Relaxed surfaces of GaTe (R3m)

Miller indices refer to the conventional cell with roughly a = 4.1 Å, c = 25.4 Å. A slab's termination, or an adsorbate's site, needn't be the most stable one. Unless it was free, the lattice is the bulk crystal's, which may come from another functional.

A (0001) slab (4 Ga and 4 Te atoms), relaxed in r2SCAN with the first 4 atoms held:
8
Lattice="4.0929 0 0 -2.0464 3.5446 0 0 0 27.9863" pbc="T T F"
Ga 2.046 1.182 10.819
Te 0 0 12.071
Te 0 2.363 15.915
Ga 0 0 17.168
Te 0 0 7.131
Ga 2.046 1.182 8.382
Ga 0 0 19.605
Te 0 2.363 20.855

A (11-20) slab (14 Ga and 14 Te atoms), relaxed in r2SCAN:
28
Lattice="7.0891 0 0 2.363 8.7848 0 0 0 26.5387" pbc="T T F"
Te 2.391 3.822 7.011
Te 4.781 7.502 7.014
Ga 0.415 0.022 7.771
Ga 7.503 2.476 7.761
Ga 3.459 0.05 9.055
Ga 3.45 2.504 9.052
Te 5.787 3.834 9.189
Te 8.143 7.475 9.207
Ga 6.999 0.042 11.224
Ga 6.999 2.495 11.221
Te 2.296 3.702 11.199
Te 4.661 7.623 11.197
Ga 3.455 0.054 13.269
Ga 3.454 2.483 13.269
Te 5.826 3.743 13.269
Te 8.19 7.577 13.269
Ga 6.999 0.042 15.315
Ga 6.999 2.495 15.318
Te 2.296 3.702 15.34
Te 4.661 7.623 15.342
Te 5.787 3.834 17.35
Te 8.143 7.475 17.332
Ga 3.459 0.05 17.484
Ga 3.45 2.504 17.487
Ga 0.415 0.022 18.768
Ga 7.503 2.476 18.777
Te 2.391 3.822 19.528
Te 4.781 7.502 19.525

A (0 1 -1 11) slab (14 Ga and 14 Te atoms), relaxed in r2SCAN with the first 10 atoms held:
28
Lattice="4.0929 0 0 2.0464 15.6872 0 0 0 28.2788" pbc="T T F"
Ga 2.046 4.972 11.477
Ga 4.093 9.273 11.51
Te 2.046 0.355 13.085
Te 2.046 8.995 13.209
Ga 4.093 2.035 13.461
Ga 2.046 6.336 13.495
Te 2.046 13.105 15.07
Te 4.093 6.059 15.194
Ga 4.093 14.786 15.446
Ga 4.093 3.4 15.48
Te 4.093 9.272 7.123
Ga 4.093 13.46 7.471
Ga 2.046 10.812 7.899
Te 2.046 14.837 8.864
Te 2.046 6.25 9.09
Ga 4.093 7.908 9.483
Ga 2.046 12.401 9.781
Te 4.093 3.304 11.075
Te 4.093 11.973 11.406
Te 2.046 3.12 17.161
Te 4.093 10.185 17.378
Ga 2.046 11.876 17.441
Ga 2.046 0.445 17.49
Te 4.093 0.218 19.19
Ga 2.046 13.241 19.445
Ga 4.093 10.06 20.097
Te 2.046 8.747 20.941
Te 4.093 12.609 21.013

A (1 0 -1 10) slab (14 Ga and 14 Te atoms), relaxed in r2SCAN with the first 10 atoms held:
28
Lattice="4.0929 0 0 0 14.7232 0 0 0 28.8001" pbc="T T F"
Ga 0 12.409 11.5
Ga 2.046 1.984 11.66
Te 2.046 12.609 13.21
Te 2.046 6.523 13.475
Ga 2.046 0.53 13.615
Ga 0 4.828 13.775
Te 0 0.731 15.325
Te 0 9.368 15.59
Ga 0 3.375 15.73
Ga 2.046 7.672 15.89
Te 0 12.609 7.117
Ga 0 8.416 7.264
Ga 2.046 11.023 7.798
Te 2.046 6.98 8.604
Te 2.046 0.814 9.22
Ga 0 13.86 9.534
Ga 2.046 9.375 9.627
Te 0 3.671 11.334
Te 0 9.72 11.275
Te 2.046 3.574 17.424
Ga 2.046 6.23 17.868
Ga 0 10.485 18.015
Te 2.046 12.181 18.038
Te 0 6.379 19.579
Ga 0 9.026 19.954
Ga 2.046 12.167 20.755
Te 2.046 9.582 21.554
Te 0 13.44 21.666
